Relaxed surfaces of AgAuS2 (C2/m)

Miller indices refer to the conventional cell with roughly a = 8.3 Å, b = 3.6 Å, c = 6.5 Å, beta = 110.6°. A slab's termination, or an adsorbate's site, needn't be the most stable one. Unless it was free, the lattice is the bulk crystal's, which may come from another functional.

A (100) slab (5 Ag, 5 Au and 10 S atoms), relaxed in r2SCAN+rVV10:
20
Lattice="3.524 0 0 0 6.5963 0 0 0 30.4369" pbc="T T F"
S 0 4.511 7.076
Au 1.762 3.356 8.162
Ag 0 6.585 8.292
S 0 2.2 9.255
S 1.762 5.955 10.636
Ag 1.762 1.538 11.721
Au 0 4.822 11.754
S 1.762 3.685 12.868
S 0 0.85 14.095
Ag 0 3.02 15.218
Au 1.762 6.318 15.218
S 0 5.189 16.342
S 1.762 2.355 17.569
Au 0 1.217 18.683
Ag 1.762 4.501 18.716
S 1.762 0.084 19.801
S 0 3.839 21.182
Ag 0 6.05 22.145
Au 1.762 2.683 22.275
S 0 1.528 23.36
